Relaxed structures from a DFT study of an adlayer of HCOO on Ir(211)

They can include metastable forms and reference structures, such as a clean host or a free molecule. Learned potentials proposed many of the starting structures, and made any amorphous part.

A slab (C8H8Ir72O16), relaxed in rev-vdW-DF2 with the first 36 atoms held:
104
Lattice="10.5678 0 0 -2.1136 10.3543 0 0 0 25" pbc="T T F"
Ir 9.511 0.863 6
Ir 7.397 2.589 6
Ir 5.284 4.314 6
Ir 3.17 6.04 6
Ir 1.057 7.766 6
Ir -1.057 9.492 6
Ir 3.523 0 6.788
Ir 1.409 1.726 6.788
Ir -0.705 3.451 6.788
Ir 7.75 5.177 6.788
Ir 5.636 6.903 6.788
Ir 3.523 8.629 6.788
Ir 5.988 0.863 7.575
Ir 3.875 2.589 7.575
Ir 1.761 4.314 7.575
Ir -0.352 6.04 7.575
Ir 8.102 7.766 7.575
Ir 5.988 9.492 7.575
Ir 0 0 8.363
Ir 8.454 1.726 8.363
Ir 6.341 3.451 8.363
Ir 4.227 5.177 8.363
Ir 2.114 6.903 8.363
Ir 0 8.629 8.363
Ir 2.466 0.863 9.151
Ir 0.352 2.589 9.151
Ir 8.806 4.314 9.151
Ir 6.693 6.04 9.151
Ir 4.579 7.766 9.151
Ir 2.466 9.492 9.151
Ir 7.045 0 9.938
Ir 4.932 1.726 9.938
Ir 2.818 3.451 9.938
Ir 0.705 5.177 9.938
Ir -1.409 6.903 9.938
Ir 7.045 8.629 9.938
Ir 9.498 0.847 10.697
Ir 7.379 2.574 10.689
Ir 5.267 4.295 10.701
Ir 3.16 6.021 10.688
Ir 1.044 7.757 10.685
Ir -1.068 9.477 10.694
Ir 1.391 1.718 11.499
Ir 9.841 3.426 11.477
Ir 7.718 5.157 11.502
Ir 5.623 6.887 11.5
Ir 3.505 8.608 11.475
Ir 1.395 10.335 11.508
Ir 5.979 0.835 12.322
Ir 3.884 2.586 12.324
Ir 1.768 4.301 12.319
Ir -0.357 6.03 12.275
Ir 8.109 7.768 12.304
Ir 5.99 9.494 12.322
Ir 0.002 0 13.042
Ir 8.433 1.722 13.035
Ir 6.334 3.43 13.047
Ir 2.111 6.891 13.017
Ir 0.001 8.638 13.047
Ir 4.226 5.167 13.058
Ir 2.442 0.857 13.807
Ir 0.323 2.619 13.804
Ir 8.797 4.311 13.791
Ir 6.709 6.069 13.804
Ir 4.538 7.736 13.793
Ir 2.48 9.477 13.817
Ir 0.735 5.241 14.513
Ir -1.335 6.933 14.517
Ir 7.05 0.06 14.631
Ir 4.95 1.706 14.633
Ir 2.792 3.429 14.633
Ir 7.11 8.591 14.586
O 2.088 8.604 15.741
O 6.863 10.336 15.718
O 1.929 0.436 15.803
O -0.304 2.36 15.808
O 8.563 3.866 15.815
O 3.958 7.298 15.76
O 6.454 5.734 15.858
O 5.682 3.071 16.074
O 3.872 4.462 16.12
C 2.88 7.752 16.241
C 9.332 3.016 16.354
O 2.261 2.579 16.506
O 6.753 7.874 16.514
O 4.565 0.917 16.598
C 4.947 3.97 16.573
O 0.638 5.426 16.578
O -1.127 6.858 16.582
O 4.379 10.083 16.619
C 1.971 1.36 16.668
C 6.494 6.657 16.715
C 9.398 0.013 16.999
C 5.452 0.213 17.148
C -0.234 6.155 17.143
H 8.214 9.777 17.116
H 2.606 7.356 17.237
H 9.158 2.814 17.424
H 5.274 4.36 17.553
H 1.717 1.062 17.702
H 6.286 6.373 17.763
O 8.876 0.648 17.887
H -0.211 6.18 18.247
H 3.191 10.329 18.218

A slab (C8H8Ir72O16), relaxed in rev-vdW-DF2 with the first 36 atoms held:
104
Lattice="10.5678 0 0 -2.1136 10.3543 0 0 0 25" pbc="T T F"
Ir 9.511 0.863 6
Ir 7.397 2.589 6
Ir 5.284 4.314 6
Ir 3.17 6.04 6
Ir 1.057 7.766 6
Ir -1.057 9.492 6
Ir 3.523 0 6.788
Ir 1.409 1.726 6.788
Ir -0.705 3.451 6.788
Ir 7.75 5.177 6.788
Ir 5.636 6.903 6.788
Ir 3.523 8.629 6.788
Ir 5.988 0.863 7.575
Ir 3.875 2.589 7.575
Ir 1.761 4.314 7.575
Ir -0.352 6.04 7.575
Ir 8.102 7.766 7.575
Ir 5.988 9.492 7.575
Ir 0 0 8.363
Ir 8.454 1.726 8.363
Ir 6.341 3.451 8.363
Ir 4.227 5.177 8.363
Ir 2.114 6.903 8.363
Ir 0 8.629 8.363
Ir 2.466 0.863 9.151
Ir 0.352 2.589 9.151
Ir 8.806 4.314 9.151
Ir 6.693 6.04 9.151
Ir 4.579 7.766 9.151
Ir 2.466 9.492 9.151
Ir 7.045 0 9.938
Ir 4.932 1.726 9.938
Ir 2.818 3.451 9.938
Ir 0.705 5.177 9.938
Ir -1.409 6.903 9.938
Ir 7.045 8.629 9.938
Ir 9.498 0.846 10.698
Ir 7.379 2.574 10.69
Ir 5.268 4.296 10.701
Ir 3.16 6.021 10.688
Ir 1.044 7.756 10.684
Ir -1.069 9.477 10.694
Ir 1.39 1.719 11.498
Ir 9.84 3.425 11.478
Ir 7.719 5.158 11.501
Ir 5.623 6.888 11.5
Ir 3.506 8.609 11.475
Ir 1.395 10.334 11.505
Ir 5.979 0.835 12.321
Ir 3.883 2.587 12.322
Ir 1.768 4.302 12.319
Ir -0.355 6.03 12.275
Ir 8.108 7.77 12.306
Ir 5.991 9.494 12.325
Ir 0.002 -0.001 13.044
Ir 8.432 1.723 13.036
Ir 6.333 3.431 13.049
Ir 2.112 6.894 13.018
Ir -0.002 8.637 13.044
Ir 4.226 5.166 13.058
Ir 2.444 0.859 13.798
Ir 0.322 2.618 13.803
Ir 8.796 4.311 13.793
Ir 6.708 6.069 13.805
Ir 4.538 7.734 13.794
Ir 2.48 9.476 13.814
Ir 0.739 5.245 14.513
Ir -1.338 6.93 14.517
Ir 7.045 0.063 14.633
Ir 4.951 1.71 14.63
Ir 2.788 3.423 14.635
Ir 7.118 8.586 14.599
O 2.086 8.601 15.737
O 6.81 10.341 15.707
O 1.938 0.427 15.77
O -0.294 2.378 15.821
O 8.575 3.888 15.835
O 3.955 7.294 15.759
O 6.454 5.726 15.856
O 5.674 3.059 16.098
O 3.869 4.457 16.125
C 2.874 7.746 16.237
C 9.37 3.065 16.371
O 2.258 2.56 16.5
O 6.727 7.873 16.508
O 4.527 0.903 16.583
C 1.965 1.337 16.648
C 4.939 3.966 16.586
O 0.646 5.441 16.579
O -1.143 6.842 16.576
O 4.357 10.1 16.648
C 6.478 6.656 16.709
C 9.165 0.189 17.02
C 5.397 0.198 17.149
C -0.238 6.162 17.14
H 2.594 7.345 17.229
H 8.393 0.85 17.458
H 9.258 2.934 17.464
H 5.262 4.362 17.564
O 7.996 10.106 17.629
H 1.689 1.016 17.667
H 6.263 6.375 17.756
H -0.212 6.2 18.244
H 3.098 10.288 18.208

A slab (C8H8Ir72O16), relaxed in rev-vdW-DF2 with the first 36 atoms held:
104
Lattice="10.5678 0 0 -2.1136 10.3543 0 0 0 25" pbc="T T F"
Ir 9.511 0.863 6
Ir 7.397 2.589 6
Ir 5.284 4.314 6
Ir 3.17 6.04 6
Ir 1.057 7.766 6
Ir -1.057 9.492 6
Ir 3.523 0 6.788
Ir 1.409 1.726 6.788
Ir -0.705 3.451 6.788
Ir 7.75 5.177 6.788
Ir 5.636 6.903 6.788
Ir 3.523 8.629 6.788
Ir 5.988 0.863 7.575
Ir 3.875 2.589 7.575
Ir 1.761 4.314 7.575
Ir -0.352 6.04 7.575
Ir 8.102 7.766 7.575
Ir 5.988 9.492 7.575
Ir 0 0 8.363
Ir 8.454 1.726 8.363
Ir 6.341 3.451 8.363
Ir 4.227 5.177 8.363
Ir 2.114 6.903 8.363
Ir 0 8.629 8.363
Ir 2.466 0.863 9.151
Ir 0.352 2.589 9.151
Ir 8.806 4.314 9.151
Ir 6.693 6.04 9.151
Ir 4.579 7.766 9.151
Ir 2.466 9.492 9.151
Ir 7.045 0 9.938
Ir 4.932 1.726 9.938
Ir 2.818 3.451 9.938
Ir 0.705 5.177 9.938
Ir -1.409 6.903 9.938
Ir 7.045 8.629 9.938
Ir 9.485 0.837 10.745
Ir 7.383 2.563 10.708
Ir 5.271 4.297 10.689
Ir 3.16 6.019 10.686
Ir 1.046 7.758 10.671
Ir -1.078 9.478 10.706
Ir 1.398 1.716 11.488
Ir 9.858 3.429 11.49
Ir 7.718 5.154 11.501
Ir 5.62 6.882 11.498
Ir 3.506 8.6 11.466
Ir 1.401 10.332 11.489
Ir 5.965 0.838 12.312
Ir 3.877 2.581 12.325
Ir 1.773 4.33 12.297
Ir -0.366 6.034 12.274
Ir 8.105 7.758 12.297
Ir 5.974 9.484 12.327
Ir 6.32 3.44 13.042
Ir 4.225 5.161 13.036
Ir 2.103 6.888 13
Ir 0.004 8.621 13.027
Ir 0.035 0.05 13.075
Ir 8.485 1.775 13.072
Ir 2.486 0.84 13.812
Ir 0.428 2.653 13.824
Ir 8.796 4.333 13.805
Ir 6.694 6.042 13.821
Ir 4.55 7.759 13.798
Ir 2.456 9.453 13.81
Ir 0.725 5.25 14.511
Ir -1.358 6.924 14.505
Ir 4.913 1.681 14.631
Ir 2.824 3.49 14.628
Ir 6.968 8.523 14.588
Ir 4.837 10.253 14.625
O 8.214 1.606 15.232
O 8.304 10.081 15.249
O 2.001 0.083 15.78
O 8.444 3.768 15.82
O 3.946 7.269 15.766
O 2.066 8.563 15.75
O 0.131 2.304 15.92
O 6.487 5.798 15.939
C -1.237 9.949 16.016
C 8.211 2.562 16.082
O 5.707 3.008 16.08
O 3.998 4.502 16.085
C 2.865 7.716 16.245
O 4.538 0.868 16.586
O 2.21 2.902 16.571
C 5.024 3.96 16.567
O 0.563 5.375 16.585
O -1.202 6.807 16.584
O 6.695 7.973 16.564
O 4.412 10.106 16.689
C 1.036 2.506 16.777
C 6.492 6.739 16.777
H -1.395 9.403 16.962
H 8.016 2.284 17.129
C -0.335 6.072 17.146
C 5.447 0.223 17.17
H 2.591 7.312 17.24
H 5.364 4.331 17.55
H 0.766 2.297 17.831
H 6.309 6.463 17.832
H 5.289 0.031 18.25
H -0.358 6.043 18.251

A slab (C9H9Ir72O18), relaxed in rev-vdW-DF2 with the first 36 atoms held:
108
Lattice="10.5678 0 0 -2.1136 10.3543 0 0 0 25" pbc="T T F"
Ir 9.511 0.863 6
Ir 7.397 2.589 6
Ir 5.284 4.314 6
Ir 3.17 6.04 6
Ir 1.057 7.766 6
Ir -1.057 9.492 6
Ir 3.523 0 6.788
Ir 1.409 1.726 6.788
Ir -0.705 3.451 6.788
Ir 7.75 5.177 6.788
Ir 5.636 6.903 6.788
Ir 3.523 8.629 6.788
Ir 5.988 0.863 7.575
Ir 3.875 2.589 7.575
Ir 1.761 4.314 7.575
Ir -0.352 6.04 7.575
Ir 8.102 7.766 7.575
Ir 5.988 9.492 7.575
Ir 0 0 8.363
Ir 8.454 1.726 8.363
Ir 6.341 3.451 8.363
Ir 4.227 5.177 8.363
Ir 2.114 6.903 8.363
Ir 0 8.629 8.363
Ir 2.466 0.863 9.151
Ir 0.352 2.589 9.151
Ir 8.806 4.314 9.151
Ir 6.693 6.04 9.151
Ir 4.579 7.766 9.151
Ir 2.466 9.492 9.151
Ir 7.045 0 9.938
Ir 4.932 1.726 9.938
Ir 2.818 3.451 9.938
Ir 0.705 5.177 9.938
Ir -1.409 6.903 9.938
Ir 7.045 8.629 9.938
Ir 9.491 0.846 10.708
Ir 7.387 2.564 10.718
Ir 5.27 4.299 10.69
Ir 3.161 6.022 10.683
Ir 1.036 7.753 10.686
Ir -1.072 9.476 10.688
Ir 1.4 1.705 11.485
Ir 9.842 3.446 11.486
Ir 7.721 5.167 11.495
Ir 5.616 6.89 11.487
Ir 3.494 8.603 11.465
Ir 1.389 10.336 11.498
Ir 5.973 0.848 12.301
Ir 3.892 2.579 12.309
Ir 1.767 4.302 12.307
Ir -0.344 6.039 12.3
Ir 8.109 7.768 12.308
Ir 5.982 9.477 12.32
Ir 8.488 1.767 13.045
Ir 6.339 3.459 13.049
Ir 4.219 5.161 13.035
Ir 2.098 6.885 13.01
Ir -0.019 8.623 13.037
Ir -2.11 10.343 13.042
Ir 2.463 0.862 13.798
Ir 0.375 2.612 13.796
Ir 8.811 4.387 13.802
Ir 6.663 6.058 13.792
Ir 4.542 7.769 13.787
Ir 2.453 9.478 13.796
Ir 4.969 1.704 14.621
Ir 2.827 3.456 14.607
Ir 0.752 5.206 14.558
Ir -1.361 6.896 14.624
Ir 7.03 8.629 14.611
Ir 4.841 10.245 14.612
O 8.323 1.453 15.163
O 3.848 7.282 15.73
O 2.083 8.718 15.733
O 2.119 0.535 15.827
O -0.193 2.098 15.765
O 8.404 3.974 15.81
O 6.217 5.799 15.82
C 9.248 1.634 16.034
O 5.723 3.069 16.049
O 3.919 4.468 16.097
O -0.655 8.207 16.101
O 8.136 9.629 16.097
C 2.836 7.84 16.243
O 2.322 2.686 16.502
O 1.183 5.606 16.489
O 6.403 7.945 16.506
O 4.67 0.921 16.631
C 4.983 3.964 16.554
O 8.805 6.069 16.554
C -1.373 9.12 16.581
C 2.1 1.464 16.685
C 8.51 4.852 16.71
C 6.133 6.731 16.671
O 4.507 10.111 16.686
H 9.007 1.376 17.075
C 5.589 0.282 17.205
H 2.584 7.53 17.271
H 5.293 4.321 17.553
C 0.925 5.031 17.638
H -1.068 9.499 17.572
H 1.867 1.17 17.725
H 8.282 4.524 17.738
H 5.812 6.439 17.688
O 0.13 4.138 17.887
H 5.485 0.143 18.299
H 1.547 5.493 18.443

A slab (C9H9Ir72O18), relaxed in rev-vdW-DF2 with the first 36 atoms held:
108
Lattice="10.5678 0 0 -2.1136 10.3543 0 0 0 25" pbc="T T F"
Ir 9.511 0.863 6
Ir 7.397 2.589 6
Ir 5.284 4.314 6
Ir 3.17 6.04 6
Ir 1.057 7.766 6
Ir -1.057 9.492 6
Ir 3.523 0 6.788
Ir 1.409 1.726 6.788
Ir -0.705 3.451 6.788
Ir 7.75 5.177 6.788
Ir 5.636 6.903 6.788
Ir 3.523 8.629 6.788
Ir 5.988 0.863 7.575
Ir 3.875 2.589 7.575
Ir 1.761 4.314 7.575
Ir -0.352 6.04 7.575
Ir 8.102 7.766 7.575
Ir 5.988 9.492 7.575
Ir 0 0 8.363
Ir 8.454 1.726 8.363
Ir 6.341 3.451 8.363
Ir 4.227 5.177 8.363
Ir 2.114 6.903 8.363
Ir 0 8.629 8.363
Ir 2.466 0.863 9.151
Ir 0.352 2.589 9.151
Ir 8.806 4.314 9.151
Ir 6.693 6.04 9.151
Ir 4.579 7.766 9.151
Ir 2.466 9.492 9.151
Ir 7.045 0 9.938
Ir 4.932 1.726 9.938
Ir 2.818 3.451 9.938
Ir 0.705 5.177 9.938
Ir -1.409 6.903 9.938
Ir 7.045 8.629 9.938
Ir 9.492 0.844 10.709
Ir 7.391 2.562 10.719
Ir 5.274 4.301 10.687
Ir 3.159 6.024 10.681
Ir 1.035 7.753 10.688
Ir -1.071 9.475 10.689
Ir 1.403 1.703 11.493
Ir 9.843 3.442 11.488
Ir 7.721 5.173 11.495
Ir 5.618 6.892 11.487
Ir 3.492 8.606 11.469
Ir 1.387 10.339 11.508
Ir 5.97 0.848 12.304
Ir 3.9 2.583 12.301
Ir 1.769 4.301 12.299
Ir -0.346 6.042 12.3
Ir 8.107 7.766 12.315
Ir 5.985 9.475 12.324
Ir 8.486 1.763 13.044
Ir 6.348 3.459 13.044
Ir 4.217 5.169 13.026
Ir 2.099 6.887 13.007
Ir -0.016 8.625 13.047
Ir -2.109 10.346 13.049
Ir 2.445 0.843 13.813
Ir 0.38 2.62 13.805
Ir 8.806 4.385 13.803
Ir 6.654 6.05 13.795
Ir 4.538 7.765 13.792
Ir 2.453 9.482 13.806
Ir 0.759 5.21 14.545
Ir 5.017 1.697 14.609
Ir 2.808 3.48 14.576
Ir -1.364 6.888 14.626
Ir 7.018 8.608 14.619
Ir 4.851 10.244 14.611
O 8.371 1.42 15.166
O 4.663 3.526 15.629
O 3.814 7.262 15.735
O -0.191 2.152 15.816
O 8.347 3.961 15.81
O 6.137 5.751 15.805
O 2.11 8.77 15.759
O 2.175 0.626 15.889
C 9.264 1.629 16.056
O -0.661 8.213 16.098
O 8.132 9.636 16.091
C 2.831 7.862 16.268
O 1.225 5.675 16.431
O 2.323 2.81 16.507
O 6.419 7.888 16.502
O 4.828 1.067 16.605
O 8.796 6.046 16.556
C -1.377 9.128 16.58
C 2.164 1.574 16.723
C 8.443 4.844 16.708
C 6.109 6.678 16.666
O 4.553 10.102 16.688
C 4.836 3.885 16.921
H 9.006 1.351 17.089
C 5.687 0.364 17.203
H 4.059 4.612 17.233
H 2.576 7.557 17.298
H 0.306 4.188 17.513
O 5.734 3.489 17.627
C 0.973 5.074 17.584
H -1.062 9.52 17.561
H 8.179 4.522 17.732
H 5.806 6.385 17.687
H 1.996 1.295 17.779
H 5.565 0.267 18.297
O 1.444 5.467 18.637

A slab (C9H9Ir72O18), relaxed in rev-vdW-DF2 with the first 36 atoms held:
108
Lattice="10.5678 0 0 -2.1136 10.3543 0 0 0 25" pbc="T T F"
Ir 9.511 0.863 6
Ir 7.397 2.589 6
Ir 5.284 4.314 6
Ir 3.17 6.04 6
Ir 1.057 7.766 6
Ir -1.057 9.492 6
Ir 3.523 0 6.788
Ir 1.409 1.726 6.788
Ir -0.705 3.451 6.788
Ir 7.75 5.177 6.788
Ir 5.636 6.903 6.788
Ir 3.523 8.629 6.788
Ir 5.988 0.863 7.575
Ir 3.875 2.589 7.575
Ir 1.761 4.314 7.575
Ir -0.352 6.04 7.575
Ir 8.102 7.766 7.575
Ir 5.988 9.492 7.575
Ir 0 0 8.363
Ir 8.454 1.726 8.363
Ir 6.341 3.451 8.363
Ir 4.227 5.177 8.363
Ir 2.114 6.903 8.363
Ir 0 8.629 8.363
Ir 2.466 0.863 9.151
Ir 0.352 2.589 9.151
Ir 8.806 4.314 9.151
Ir 6.693 6.04 9.151
Ir 4.579 7.766 9.151
Ir 2.466 9.492 9.151
Ir 7.045 0 9.938
Ir 4.932 1.726 9.938
Ir 2.818 3.451 9.938
Ir 0.705 5.177 9.938
Ir -1.409 6.903 9.938
Ir 7.045 8.629 9.938
Ir 9.492 0.845 10.707
Ir 7.387 2.564 10.719
Ir 5.271 4.298 10.69
Ir 3.162 6.021 10.683
Ir 1.036 7.753 10.685
Ir -1.072 9.476 10.689
Ir 1.399 1.705 11.487
Ir 9.842 3.445 11.485
Ir 7.72 5.167 11.496
Ir 5.616 6.889 11.489
Ir 3.495 8.604 11.465
Ir 1.39 10.335 11.5
Ir 5.972 0.847 12.303
Ir 3.893 2.578 12.309
Ir 1.768 4.302 12.304
Ir -0.345 6.039 12.295
Ir 8.108 7.768 12.307
Ir 5.982 9.477 12.321
Ir 8.489 1.767 13.045
Ir 4.22 5.16 13.035
Ir 2.101 6.888 13.005
Ir -0.019 8.623 13.036
Ir -2.109 10.344 13.043
Ir 6.339 3.457 13.052
Ir 2.463 0.863 13.798
Ir 0.374 2.617 13.804
Ir 8.812 4.384 13.805
Ir 6.664 6.057 13.796
Ir 4.542 7.769 13.789
Ir 2.455 9.477 13.8
Ir 0.757 5.209 14.543
Ir 4.973 1.709 14.625
Ir 2.824 3.45 14.605
Ir -1.366 6.898 14.619
Ir 7.031 8.626 14.612
Ir 4.842 10.245 14.614
O 8.341 1.436 15.167
O 3.855 7.285 15.727
O 2.09 8.716 15.734
O 2.132 0.524 15.825
O -0.201 2.123 15.811
O 8.414 3.969 15.834
O 6.221 5.798 15.828
C 9.248 1.618 16.051
O 5.701 3.078 16.067
O 3.898 4.477 16.082
O -0.653 8.203 16.088
O 8.142 9.629 16.097
C 2.841 7.837 16.25
O 1.182 5.714 16.421
O 2.322 2.671 16.514
O 6.406 7.946 16.505
O 4.675 0.916 16.63
C 4.954 3.975 16.559
O 8.822 6.066 16.57
C -1.367 9.114 16.578
C 2.126 1.443 16.692
C 8.516 4.855 16.726
C 6.126 6.734 16.674
O 4.513 10.11 16.685
H 8.994 1.326 17.081
C 5.59 0.273 17.205
H 2.588 7.516 17.275
H 0.47 4.115 17.493
H 5.244 4.339 17.562
C 1.023 5.077 17.569
H -1.059 9.483 17.571
H 1.926 1.132 17.735
H 5.79 6.451 17.689
H 8.315 4.524 17.764
H 5.48 0.121 18.296
O 1.447 5.516 18.624

A slab (C9H9Ir72O18), relaxed in rev-vdW-DF2 with the first 36 atoms held:
108
Lattice="10.5678 0 0 -2.1136 10.3543 0 0 0 25" pbc="T T F"
Ir 9.511 0.863 6
Ir 7.397 2.589 6
Ir 5.284 4.314 6
Ir 3.17 6.04 6
Ir 1.057 7.766 6
Ir -1.057 9.492 6
Ir 3.523 0 6.788
Ir 1.409 1.726 6.788
Ir -0.705 3.451 6.788
Ir 7.75 5.177 6.788
Ir 5.636 6.903 6.788
Ir 3.523 8.629 6.788
Ir 5.988 0.863 7.575
Ir 3.875 2.589 7.575
Ir 1.761 4.314 7.575
Ir -0.352 6.04 7.575
Ir 8.102 7.766 7.575
Ir 5.988 9.492 7.575
Ir 0 0 8.363
Ir 8.454 1.726 8.363
Ir 6.341 3.451 8.363
Ir 4.227 5.177 8.363
Ir 2.114 6.903 8.363
Ir 0 8.629 8.363
Ir 2.466 0.863 9.151
Ir 0.352 2.589 9.151
Ir 8.806 4.314 9.151
Ir 6.693 6.04 9.151
Ir 4.579 7.766 9.151
Ir 2.466 9.492 9.151
Ir 7.045 0 9.938
Ir 4.932 1.726 9.938
Ir 2.818 3.451 9.938
Ir 0.705 5.177 9.938
Ir -1.409 6.903 9.938
Ir 7.045 8.629 9.938
Ir 9.492 0.848 10.707
Ir 7.389 2.565 10.716
Ir 5.27 4.299 10.688
Ir 3.159 6.022 10.685
Ir 1.038 7.751 10.689
Ir -1.072 9.475 10.688
Ir 1.399 1.707 11.485
Ir 9.842 3.447 11.49
Ir 7.722 5.167 11.495
Ir 5.614 6.889 11.485
Ir 3.495 8.605 11.462
Ir 1.389 10.335 11.494
Ir 5.972 0.847 12.299
Ir 3.894 2.577 12.309
Ir 1.767 4.3 12.312
Ir -0.344 6.04 12.309
Ir 8.107 7.768 12.307
Ir 5.983 9.475 12.318
Ir 8.486 1.766 13.045
Ir 6.339 3.457 13.05
Ir 4.218 5.157 13.031
Ir 2.092 6.875 13.022
Ir -0.021 8.619 13.035
Ir -2.109 10.343 13.043
Ir 2.464 0.86 13.793
Ir 0.371 2.6 13.8
Ir 8.8 4.382 13.803
Ir 6.659 6.057 13.789
Ir 4.54 7.769 13.778
Ir 2.453 9.479 13.787
Ir 4.973 1.704 14.622
Ir 2.83 3.449 14.606
Ir 0.773 5.213 14.565
Ir -1.367 6.899 14.624
Ir 7.03 8.626 14.611
Ir 4.842 10.243 14.608
O 8.323 1.449 15.166
O 3.832 7.28 15.696
O 2.072 8.722 15.702
O 2.125 0.511 15.816
O -0.198 2.095 15.79
O 8.412 3.98 15.823
O 6.19 5.798 15.811
C 9.244 1.616 16.041
O 5.712 3.063 16.067
O 3.91 4.462 16.07
O -0.647 8.194 16.103
O 8.139 9.611 16.11
C 2.802 7.817 16.206
O 2.336 2.653 16.514
O 0.561 4.833 16.537
O 8.74 6.098 16.55
O 6.379 7.943 16.494
O 4.671 0.904 16.625
C 4.964 3.962 16.553
C -1.367 9.103 16.59
C 2.127 1.428 16.685
C 8.51 4.87 16.711
C 6.09 6.732 16.657
O 4.506 10.094 16.677
H 8.995 1.329 17.073
C 5.583 0.254 17.197
H 2.503 7.423 17.192
H 5.25 4.331 17.555
H -1.06 9.477 17.582
H 1.923 1.114 17.726
C 1.103 4.971 17.718
H 5.736 6.448 17.666
H 8.342 4.532 17.752
O 2.003 5.71 18.086
H 5.469 0.094 18.287
H 0.597 4.29 18.445

A slab (C10H10Ir72O20), relaxed in rev-vdW-DF2 with the first 36 atoms held:
112
Lattice="10.5678 0 0 -2.1136 10.3543 0 0 0 25" pbc="T T F"
Ir 9.511 0.863 6
Ir 7.397 2.589 6
Ir 5.284 4.314 6
Ir 3.17 6.04 6
Ir 1.057 7.766 6
Ir -1.057 9.492 6
Ir 3.523 0 6.788
Ir 1.409 1.726 6.788
Ir -0.705 3.451 6.788
Ir 7.75 5.177 6.788
Ir 5.636 6.903 6.788
Ir 3.523 8.629 6.788
Ir 5.988 0.863 7.575
Ir 3.875 2.589 7.575
Ir 1.761 4.314 7.575
Ir -0.352 6.04 7.575
Ir 8.102 7.766 7.575
Ir 5.988 9.492 7.575
Ir 0 0 8.363
Ir 8.454 1.726 8.363
Ir 6.341 3.451 8.363
Ir 4.227 5.177 8.363
Ir 2.114 6.903 8.363
Ir 0 8.629 8.363
Ir 2.466 0.863 9.151
Ir 0.352 2.589 9.151
Ir 8.806 4.314 9.151
Ir 6.693 6.04 9.151
Ir 4.579 7.766 9.151
Ir 2.466 9.492 9.151
Ir 7.045 0 9.938
Ir 4.932 1.726 9.938
Ir 2.818 3.451 9.938
Ir 0.705 5.177 9.938
Ir -1.409 6.903 9.938
Ir 7.045 8.629 9.938
Ir 9.495 0.837 10.713
Ir 7.384 2.573 10.681
Ir 5.265 4.299 10.699
Ir 3.154 6.014 10.713
Ir 1.043 7.75 10.681
Ir -1.076 9.476 10.699
Ir 1.387 1.726 11.475
Ir 9.838 3.439 11.491
Ir 7.732 5.16 11.478
Ir 5.614 6.903 11.475
Ir 3.497 8.616 11.491
Ir 1.391 10.337 11.478
Ir 5.999 0.848 12.305
Ir 3.874 2.579 12.317
Ir 1.775 4.307 12.323
Ir -0.342 6.025 12.305
Ir 8.101 7.756 12.317
Ir 6.002 9.484 12.323
Ir 0.039 0.048 13.019
Ir 8.431 1.72 13.042
Ir 6.339 3.419 13.025
Ir 4.266 5.225 13.019
Ir 2.09 6.897 13.043
Ir -0.002 8.597 13.025
Ir 2.476 0.874 13.776
Ir 0.335 2.651 13.798
Ir 8.774 4.313 13.785
Ir 6.703 6.051 13.776
Ir 4.562 7.828 13.798
Ir 2.433 9.49 13.785
Ir 4.936 1.709 14.604
Ir 0.736 5.155 14.637
Ir -1.405 6.886 14.604
Ir 4.963 10.333 14.637
Ir 2.734 3.312 14.657
Ir 6.962 8.489 14.657
O 4.073 4.922 15.093
O 8.3 10.1 15.093
O 1.885 0.365 15.721
O 6.112 5.542 15.722
O -0.149 2.227 15.781
O 8.302 4.017 15.802
O 4.078 7.404 15.78
O 1.961 9.194 15.802
C 4.972 5.11 15.989
C -1.368 10.287 15.989
O 7.774 1.277 16.13
O 6.004 2.714 16.103
O 1.433 6.455 16.13
O -0.337 7.891 16.103
O 4.377 0.967 16.492
O 8.604 6.144 16.492
C 7.05 2.195 16.602
O 0.296 4.304 16.552
C 0.709 7.372 16.602
O 4.523 9.481 16.552
C -0.059 3.1 16.688
O 2.918 3.313 16.717
C 8.272 4.948 16.661
C 4.169 8.276 16.688
O 7.146 8.49 16.717
C 1.931 10.125 16.661
H 4.702 4.88 17.025
H -1.638 10.058 17.025
H 7.342 2.569 17.599
H 1 7.746 17.599
H -0.338 2.774 17.702
H 7.946 4.678 17.682
H 3.89 7.95 17.703
H 1.604 9.855 17.682
C 2.665 2.68 17.829
C 6.893 7.857 17.829
O 1.819 1.829 18.077
O 6.047 7.007 18.078
H 3.345 3.052 18.635
H 7.574 8.229 18.635
